Relaxed structures from a DFT study of interstitial Cl at the Cd core of the 30° Shockley partial in CdTe (F-43m)

They can include metastable forms and reference structures, such as a clean host or a free molecule. Learned potentials proposed many of the starting structures, and made any amorphous part.

Carriers that the clean core traps (288 Cd and 288 Te atoms, charge +2), relaxed in r2SCAN:
576
Lattice="24.8616 -22.7179 1.0841 23.4425 22.7179 -1.3517 0 0 18.5481" pbc="T T T"
Cd 33.17 11.832 -0.655
Cd 17.093 11.777 -0.557
Te 17.129 14.635 -0.551
Te 27.875 7.077 -0.456
Cd 22.482 7.998 -0.454
Cd 30.533 8.042 -0.526
Te 22.474 10.842 -0.488
Te 30.508 10.869 -0.543
Cd 25.152 11.794 -0.484
Te 25.174 14.635 -0.453
Cd 19.822 15.565 -0.467
Cd 27.848 15.597 -0.49
Cd 27.945 4.247 -0.365
Te 19.894 18.416 -0.38
Te 27.904 18.436 -0.397
Cd 22.589 19.379 -0.352
Cd 25.494 0.463 -0.164
Cd 33.465 0.51 -0.148
Cd 31.091 -3.348 0.093
Te 36.622 -4.197 0.195
Te 17.764 -8.045 0.344
Cd 36.6 -7.08 0.315
Cd 14.982 -3.341 0.326
Cd 12.402 -7.159 0.617
Cd 39.335 -3.378 0.608
Te 12.366 -4.348 0.731
Te 9.722 -8.066 0.755
Cd 7.136 -3.319 0.888
Te 39.6 -0.502 0.923
Te 47.632 -0.495 0.888
Cd 44.976 0.467 0.935
Te 7.28 -0.476 1.065
Cd 4.627 0.506 1.108
Te 4.893 3.333 1.334
Cd 39.956 4.367 1.329
Cd 7.596 4.273 1.366
Te 7.662 7.116 1.445
Te 39.931 7.17 1.413
Cd 10.369 8.01 1.546
Cd 37.229 0.751 1.565
Te 13.128 3.199 1.634
Te 37.253 3.506 1.64
Cd 34.532 8.108 1.635
Cd 13.07 11.81 1.631
Te 15.765 7.068 1.722
Te 34.528 10.921 1.655
Cd 15.776 4.221 1.781
Te 31.891 7.104 1.79
Cd 18.452 7.999 1.812
Te 18.448 10.849 1.768
Te 26.496 10.855 1.834
Cd 21.132 11.786 1.828
Cd 29.166 11.814 1.782
Te 29.175 14.647 1.822
Te 21.24 3.294 1.917
Cd 31.924 4.283 1.868
Te 23.846 7.069 1.87
Cd 26.518 8.019 1.86
Te 21.163 14.633 1.851
Cd 23.846 15.586 1.869
Cd 26.598 19.405 1.934
Te 29.294 3.286 1.961
Cd 23.916 4.232 1.957
Te 23.917 18.43 1.959
Te 18.76 -0.492 2.101
Cd 13.64 0.38 2.117
Cd 21.432 0.463 2.106
Te 26.841 -0.495 2.168
Te 34.855 -0.501 2.182
Cd 29.496 0.46 2.158
Te 24.368 -4.258 2.361
Te 32.488 -4.262 2.426
Cd 18.993 -3.315 2.406
Cd 27.041 -3.328 2.355
Te 21.732 -19.421 2.522
Cd 24.415 -18.446 2.453
Te 24.48 -15.61 2.534
Cd 27.164 -14.658 2.508
Te 27.18 -11.817 2.521
Cd 29.865 -10.882 2.538
Te 21.78 -8.032 2.532
Te 29.849 -8.034 2.483
Cd 24.454 -7.095 2.472
Cd 32.536 -7.122 2.54
Cd 35.18 -3.367 2.476
Cd 19.176 -14.623 2.628
Te 35.248 -11.849 2.613
Cd 21.824 -10.863 2.566
Te 37.949 -8.038 2.647
Te 16.357 -4.299 2.606
Te 19.146 -11.803 2.67
Cd 16.418 -7.122 2.669
Cd 40.648 -7.145 2.849
Cd 13.772 -10.894 2.853
Te 13.758 -8.077 2.914
Te 40.706 -4.28 2.926
Cd 43.422 -3.363 3.024
Cd 8.402 -7.111 3.085
Cd 11.094 -3.3 3.069
Te 8.431 -4.282 3.193
Te 43.613 -0.514 3.238
Cd 40.995 0.511 3.248
Te 11.165 -0.483 3.262
Cd 8.563 0.566 3.378
Te 3.349 -0.472 3.45
Cd 0.68 0.476 3.483
Te 41.194 3.315 3.632
Te 8.957 3.363 3.689
Cd 38.591 8.098 3.746
Cd 11.709 4.236 3.861
Te 11.704 7.081 3.889
Te 35.902 7.201 3.943
Cd 35.854 4.404 3.973
Cd 14.401 7.994 4.034
Te 14.41 10.856 3.965
Cd 33.173 11.843 3.983
Te 17.214 3.305 4.116
Te 19.817 7.085 4.144
Cd 30.532 8.044 4.111
Te 30.512 10.872 4.094
Cd 17.098 11.781 4.084
Te 17.131 14.638 4.087
Cd 27.854 15.607 4.148
Te 33.278 3.316 4.193
Cd 19.89 4.25 4.228
Te 27.873 7.076 4.18
Cd 22.5 8.016 4.186
Te 22.481 10.856 4.15
Cd 25.158 11.805 4.154
Te 25.179 14.645 4.185
Cd 19.824 15.565 4.171
Te 27.914 18.447 4.244
Te 25.278 3.289 4.287
Cd 27.938 4.244 4.271
Te 19.893 18.415 4.257
Cd 22.588 19.376 4.283
Te 22.794 -0.482 4.448
Te 14.936 -0.51 4.54
Te 30.856 -0.509 4.491
Cd 17.552 0.504 4.468
Cd 25.463 0.459 4.463
Cd 33.471 0.511 4.492
Cd 28.426 -18.443 4.747
Te 20.341 -4.257 4.731
Te 28.412 -4.263 4.684
Cd 23.006 -3.311 4.669
Cd 31.093 -3.347 4.73
Te 25.736 -19.405 4.765
Cd 20.438 -18.439 4.847
Te 28.502 -15.603 4.824
Cd 25.835 -10.875 4.837
Te 25.805 -8.036 4.793
Cd 20.428 -7.09 4.848
Cd 28.484 -7.106 4.795
Te 36.622 -4.2 4.831
Te 20.475 -15.61 4.938
Cd 23.155 -14.652 4.856
Cd 31.195 -14.667 4.857
Te 23.156 -11.818 4.881
Te 31.218 -11.817 4.859
Cd 33.914 -10.905 4.934
Te 33.916 -8.039 4.867
Cd 36.598 -7.083 4.949
Cd 15.031 -3.31 4.925
Cd 17.802 -10.868 4.997
Te 17.763 -8.044 4.988
Te 15.126 -11.806 5.161
Cd 12.416 -7.143 5.243
Cd 39.334 -3.379 5.245
Te 12.414 -4.325 5.334
Te 9.734 -8.053 5.391
Cd 7.145 -3.298 5.524
Te 47.618 -0.497 5.514
Te 39.604 -0.504 5.563
Cd 44.964 0.469 5.566
Te 7.371 -0.461 5.745
Cd 12.477 0.387 5.677
Cd 4.697 0.493 5.786
Te 4.907 3.328 5.979
Cd 7.612 4.267 6.017
Cd 39.958 4.365 5.968
Te 7.67 7.11 6.1
Te 39.933 7.168 6.051
Cd 37.234 0.75 6.207
Te 13.023 3.194 6.168
Cd 10.382 7.987 6.234
Te 37.254 3.506 6.278
Cd 34.532 8.109 6.27
Te 34.53 10.922 6.291
Cd 13.066 11.816 6.271
Cd 15.734 4.12 6.388
Te 15.735 6.998 6.357
Te 31.891 7.104 6.426
Te 18.436 10.825 6.407
Cd 29.17 11.819 6.417
Cd 31.922 4.282 6.503
Te 23.853 7.075 6.509
Cd 18.413 7.968 6.451
Cd 26.525 8.024 6.498
Te 26.501 10.859 6.47
Cd 21.119 11.771 6.467
Te 21.156 14.621 6.489
Te 29.181 14.653 6.458
Cd 23.838 15.577 6.507
Te 21.252 3.297 6.563
Te 29.292 3.286 6.596
Cd 23.926 4.239 6.6
Te 23.907 18.422 6.596
Cd 26.587 19.393 6.57
Te 18.831 -0.499 6.802
Te 26.83 -0.494 6.793
Te 34.859 -0.501 6.822
Cd 21.488 0.471 6.782
Cd 29.488 0.459 6.79
Te 24.366 -4.258 6.991
Cd 27.039 -3.326 6.99
Cd 24.412 -18.445 7.086
Cd 27.16 -14.655 7.139
Te 29.85 -8.033 7.119
Cd 24.453 -7.095 7.107
Te 32.489 -4.26 7.063
Cd 35.181 -3.368 7.113
Cd 18.991 -3.334 7.052
Te 21.729 -19.42 7.157
Te 24.478 -15.61 7.168
Te 27.179 -11.814 7.156
Cd 21.825 -10.861 7.203
Cd 29.863 -10.88 7.17
Te 21.778 -8.029 7.167
Cd 32.536 -7.119 7.171
Cd 19.179 -14.626 7.266
Te 35.251 -11.865 7.265
Te 19.148 -11.805 7.307
Te 37.948 -8.034 7.285
Cd 16.415 -7.1 7.308
Te 16.343 -4.28 7.255
Cd 13.771 -10.88 7.489
Cd 40.648 -7.143 7.487
Te 13.754 -8.063 7.553
Te 40.708 -4.279 7.564
Cd 8.409 -7.102 7.721
Cd 43.424 -3.36 7.662
Cd 11.129 -3.345 7.671
Te 8.447 -4.272 7.826
Te 43.619 -0.513 7.879
Cd 41.001 0.51 7.888
Te 11.394 -0.563 8.048
Te 3.307 -0.481 8.063
Cd 0.648 0.483 8.107
Cd 8.706 0.497 8.099
Te 8.976 3.312 8.34
Te 41.196 3.314 8.27
Cd 38.588 8.098 8.381
Cd 11.741 4.087 8.532
Te 11.722 6.976 8.547
Cd 35.852 4.404 8.609
Te 35.9 7.201 8.579
Te 14.406 10.842 8.597
Cd 33.169 11.832 8.619
Cd 14.389 7.979 8.658
Cd 30.533 8.042 8.748
Te 30.508 10.869 8.731
Cd 17.093 11.777 8.717
Te 17.129 14.635 8.723
Te 17.155 3.272 8.755
Te 33.276 3.316 8.829
Te 19.801 7.054 8.774
Te 27.875 7.077 8.819
Cd 22.482 7.998 8.82
Te 22.474 10.842 8.786
Cd 25.152 11.794 8.79
Te 25.174 14.635 8.821
Cd 19.822 15.565 8.807
Cd 27.848 15.597 8.784
Te 25.287 3.29 8.927
Cd 19.847 4.209 8.857
Cd 27.944 4.247 8.909
Te 19.895 18.415 8.895
Te 27.904 18.436 8.877
Cd 22.589 19.379 8.922
Te 14.684 -0.6 9.017
Cd 17.369 0.453 9.038
Te 22.833 -0.489 9.106
Te 30.85 -0.51 9.125
Cd 25.494 0.463 9.111
Cd 33.465 0.51 9.127
Te 28.41 -4.264 9.319
Cd 23.016 -3.32 9.306
Te 25.73 -19.403 9.399
Cd 28.419 -18.439 9.376
Te 25.804 -8.035 9.429
Cd 28.484 -7.108 9.432
Te 20.352 -4.262 9.374
Cd 31.091 -3.348 9.367
Cd 20.44 -18.438 9.486
Te 28.493 -15.599 9.457
Cd 23.158 -14.653 9.494
Cd 31.18 -14.652 9.488
Te 23.156 -11.817 9.518
Te 31.214 -11.806 9.494
Cd 25.836 -10.875 9.476
Te 33.914 -8.025 9.502
Cd 20.43 -7.094 9.489
Te 36.622 -4.197 9.469
Te 20.478 -15.609 9.577
Cd 17.802 -10.87 9.632
Cd 33.907 -10.885 9.563
Te 17.764 -8.046 9.618
Cd 36.6 -7.08 9.588
Cd 14.982 -3.343 9.6
Te 15.124 -11.805 9.794
Cd 12.402 -7.159 9.891
Cd 39.335 -3.379 9.882
Te 9.721 -8.066 10.029
Te 12.366 -4.349 10.005
Cd 7.136 -3.319 10.162
Te 39.6 -0.503 10.198
Te 47.632 -0.495 10.162
Cd 44.975 0.467 10.21
Te 7.28 -0.476 10.339
Cd 4.627 0.506 10.382
Te 4.893 3.333 10.608
Cd 7.596 4.273 10.64
Cd 39.956 4.367 10.604
Te 7.662 7.116 10.719
Te 39.931 7.17 10.687
Cd 37.23 0.751 10.841
Cd 10.369 8.01 10.82
Te 13.129 3.2 10.908
Te 37.253 3.506 10.915
Cd 34.532 8.108 10.908
Te 34.528 10.921 10.929
Cd 13.07 11.811 10.905
Te 15.765 7.069 10.996
Te 18.448 10.849 11.042
Cd 15.776 4.221 11.055
Cd 31.924 4.283 11.142
Te 23.846 7.069 11.144
Te 31.891 7.104 11.064
Cd 18.452 7.999 11.086
Cd 26.518 8.019 11.134
Te 26.496 10.855 11.108
Cd 21.132 11.786 11.102
Cd 29.166 11.814 11.056
Te 21.164 14.633 11.125
Te 29.175 14.647 11.096
Cd 23.847 15.586 11.144
Te 21.24 3.294 11.191
Te 29.294 3.286 11.235
Cd 23.916 4.232 11.231
Te 23.917 18.43 11.233
Cd 26.598 19.405 11.208
Te 18.76 -0.491 11.375
Te 26.841 -0.495 11.442
Cd 13.641 0.381 11.393
Cd 21.432 0.463 11.38
Cd 29.496 0.46 11.432
Te 34.856 -0.501 11.457
Te 24.368 -4.258 11.635
Cd 27.041 -3.329 11.629
Cd 24.415 -18.446 11.727
Cd 24.454 -7.095 11.746
Te 32.488 -4.262 11.7
Cd 35.18 -3.367 11.75
Cd 18.993 -3.315 11.68
Te 21.732 -19.421 11.796
Te 24.48 -15.61 11.808
Cd 27.164 -14.658 11.782
Te 27.18 -11.817 11.795
Cd 21.824 -10.863 11.84
Cd 29.865 -10.882 11.812
Te 21.78 -8.032 11.806
Te 29.849 -8.034 11.757
Cd 32.537 -7.122 11.814
Cd 19.176 -14.623 11.902
Te 19.146 -11.802 11.944
Te 35.248 -11.849 11.887
Te 37.948 -8.038 11.921
Cd 16.418 -7.123 11.944
Te 16.357 -4.299 11.881
Cd 13.772 -10.894 12.127
Cd 40.648 -7.146 12.123
Te 13.758 -8.077 12.188
Te 40.706 -4.28 12.2
Cd 43.422 -3.363 12.298
Cd 11.094 -3.3 12.344
Cd 8.402 -7.11 12.359
Te 8.432 -4.282 12.467
Te 11.164 -0.483 12.532
Te 43.612 -0.515 12.512
Cd 40.996 0.512 12.522
Te 3.349 -0.472 12.724
Cd 8.562 0.566 12.653
Cd 0.68 0.476 12.757
Te 41.194 3.315 12.906
Te 8.957 3.363 12.963
Cd 38.591 8.098 13.02
Cd 11.71 4.237 13.136
Cd 35.854 4.405 13.247
Te 11.704 7.082 13.163
Te 35.901 7.201 13.216
Te 14.41 10.856 13.239
Cd 14.401 7.994 13.308
Cd 33.173 11.843 13.257
Te 17.215 3.305 13.39
Te 19.817 7.086 13.418
Cd 30.532 8.044 13.385
Te 22.481 10.856 13.424
Te 30.512 10.872 13.368
Cd 17.098 11.782 13.358
Cd 25.158 11.805 13.428
Te 17.131 14.638 13.361
Cd 19.825 15.565 13.445
Cd 27.854 15.607 13.422
Te 33.279 3.316 13.467
Cd 19.89 4.25 13.502
Cd 27.938 4.244 13.545
Te 27.873 7.076 13.454
Cd 22.5 8.016 13.46
Te 25.179 14.645 13.459
Te 19.893 18.415 13.531
Te 27.914 18.447 13.518
Te 25.278 3.289 13.561
Cd 22.587 19.376 13.557
Te 22.793 -0.482 13.722
Cd 17.553 0.505 13.742
Cd 25.463 0.459 13.737
Te 14.937 -0.51 13.815
Te 30.856 -0.509 13.765
Cd 33.471 0.511 13.767
Cd 23.006 -3.311 13.943
Te 25.736 -19.406 14.039
Cd 28.426 -18.443 14.021
Te 20.341 -4.257 14.005
Te 28.412 -4.263 13.958
Cd 31.093 -3.347 14.003
Cd 20.438 -18.438 14.121
Te 28.502 -15.603 14.097
Cd 23.156 -14.652 14.13
Cd 31.195 -14.667 14.131
Te 31.218 -11.817 14.133
Cd 25.835 -10.875 14.111
Te 25.805 -8.035 14.067
Te 33.916 -8.039 14.141
Cd 20.428 -7.09 14.122
Cd 28.484 -7.106 14.069
Te 36.622 -4.2 14.105
Te 20.476 -15.609 14.212
Te 23.156 -11.817 14.155
Cd 33.915 -10.905 14.209
Cd 36.598 -7.083 14.224
Cd 15.031 -3.309 14.199
Cd 17.802 -10.868 14.272
Te 17.763 -8.044 14.263
Te 15.126 -11.806 14.435
Cd 12.416 -7.143 14.517
Cd 39.335 -3.38 14.519
Te 12.414 -4.325 14.608
Te 9.734 -8.053 14.665
Cd 7.145 -3.298 14.797
Te 39.604 -0.504 14.836
Te 47.618 -0.497 14.788
Cd 44.964 0.469 14.84
Cd 12.474 0.387 14.946
Te 7.37 -0.461 15.019
Cd 4.696 0.493 15.06
Cd 39.958 4.366 15.241
Te 4.908 3.329 15.253
Cd 7.612 4.267 15.292
Te 39.934 7.169 15.325
Te 13.022 3.194 15.442
Te 7.67 7.11 15.374
Cd 37.235 0.752 15.481
Cd 10.382 7.987 15.508
Cd 34.532 8.11 15.544
Cd 13.066 11.816 15.545
Te 37.254 3.507 15.553
Te 15.735 6.998 15.631
Te 34.53 10.923 15.565
Cd 15.734 4.12 15.662
Te 31.891 7.104 15.7
Cd 18.413 7.968 15.725
Te 18.436 10.825 15.681
Te 26.501 10.859 15.744
Cd 21.119 11.771 15.741
Cd 29.17 11.819 15.691
Te 29.181 14.653 15.732
Te 21.253 3.297 15.837
Cd 31.922 4.283 15.777
Te 23.854 7.075 15.783
Cd 26.525 8.024 15.772
Te 21.157 14.621 15.763
Cd 23.838 15.577 15.781
Cd 26.587 19.394 15.844
Te 29.292 3.286 15.87
Cd 23.926 4.239 15.874
Te 23.907 18.422 15.87
Te 18.831 -0.498 16.077
Te 26.83 -0.493 16.067
Te 34.86 -0.501 16.096
Cd 21.488 0.471 16.056
Cd 29.488 0.459 16.064
Te 24.366 -4.258 16.265
Te 32.489 -4.259 16.337
Cd 18.991 -3.334 16.326
Cd 27.039 -3.326 16.264
Te 21.729 -19.42 16.431
Cd 24.412 -18.445 16.36
Te 24.478 -15.609 16.442
Cd 27.161 -14.655 16.413
Te 27.179 -11.814 16.43
Cd 29.863 -10.88 16.443
Te 21.778 -8.029 16.441
Te 29.85 -8.032 16.393
Cd 24.453 -7.095 16.381
Cd 32.536 -7.119 16.445
Cd 35.182 -3.368 16.387
Cd 19.179 -14.625 16.54
Te 35.251 -11.864 16.539
Cd 21.825 -10.861 16.477
Te 16.343 -4.279 16.529
Te 19.148 -11.804 16.581
Te 37.948 -8.034 16.559
Cd 16.414 -7.1 16.582
Cd 13.771 -10.88 16.763
Te 13.754 -8.063 16.827
Cd 40.648 -7.143 16.76
Te 40.707 -4.278 16.838
Cd 43.424 -3.36 16.935
Cd 11.129 -3.345 16.945
Cd 8.409 -7.102 16.995
Te 8.447 -4.272 17.1
Te 43.619 -0.513 17.153
Cd 41.001 0.51 17.161
Te 11.394 -0.562 17.319
Te 3.307 -0.481 17.337
Cd 0.648 0.483 17.381
Cd 8.705 0.497 17.372
Te 41.196 3.315 17.544
Te 8.975 3.312 17.614
Cd 38.589 8.098 17.655
Cd 11.741 4.087 17.806
Te 11.722 6.976 17.821
Cd 35.852 4.406 17.884
Te 35.9 7.202 17.853
Cd 14.389 7.979 17.932
Te 14.406 10.842 17.871
Te 17.155 3.272 18.029
Te 19.801 7.054 18.048
Te 33.276 3.316 18.103
Cd 19.847 4.209 18.131
Te 25.287 3.291 18.201
Te 14.684 -0.6 18.29
Cd 17.368 0.453 18.313
Te 22.833 -0.488 18.38
Te 30.85 -0.51 18.399
Cd 28.419 -18.439 18.65
Te 20.352 -4.262 18.647
Te 28.41 -4.264 18.593
Cd 23.016 -3.32 18.58
Te 25.73 -19.403 18.673
Te 28.493 -15.599 18.731
Te 25.804 -8.035 18.703
Cd 28.485 -7.108 18.706
Cd 20.44 -18.438 18.76
Cd 23.159 -14.652 18.768
Cd 31.18 -14.652 18.763
Te 23.157 -11.817 18.792
Te 31.214 -11.806 18.768
Cd 25.837 -10.875 18.75
Cd 33.908 -10.885 18.838
Te 33.914 -8.025 18.776
Cd 20.43 -7.094 18.763
Te 20.478 -15.609 18.851
Cd 17.802 -10.869 18.906
Te 15.125 -11.805 19.068
